Relaxed crystal structures

Y2OsAl4Ge2 (I4/mmm), relaxed in r2SCAN:
{"group": "I4/mmm", "cell": {"a": 4.21, "c": 19.697}, "sites": [["Y", "4e", 0, 0, 0.1831], ["Os", "2a", 0, 0, 0], ["Al", "8g", 0, 0.5, 0.0675], ["Ge", "4e", 0, 0, 0.335]]}

Y2Os3Al (P63/mmc), relaxed in r2SCAN:
{"group": "P6_3/mmc", "cell": {"a": 5.409, "c": 8.554}, "sites": [["Y", "4f", "1/3", "2/3", 0.0672], ["Al", "2a", 0, 0, 0], ["Os", "6h", 0.8286, 0.6572, 0.25]]}

OsAlGe (P4mm), relaxed in r2SCAN:
{"group": "P4mm", "cell": {"a": 2.997, "c": 5.458}, "sites": [["Os", "1a", 0, 0, 0], ["Al", "1b", 0.5, 0.5, 0.2724], ["Ge", "1b", 0.5, 0.5, 0.7367]]}

Os3Al4Ge2 (P4/mmm), relaxed in r2SCAN:
{"group": "P4/mmm", "cell": {"a": 3.108, "c": 13.809}, "sites": [["Os", "1a", 0, 0, 0], ["Os", "2h", 0.5, 0.5, 0.3022], ["Al", "2h", 0.5, 0.5, 0.0977], ["Al", "2g", 0, 0, 0.2064], ["Ge", "2g", 0, 0, 0.4099]]}

OsGe2 (P4/mmm), relaxed in r2SCAN:
{"group": "P4/mmm", "cell": {"a": 2.998, "c": 5.473}, "sites": [["Os", "1a", 0, 0, 0], ["Ge", "2h", 0.5, 0.5, 0.2747]]}
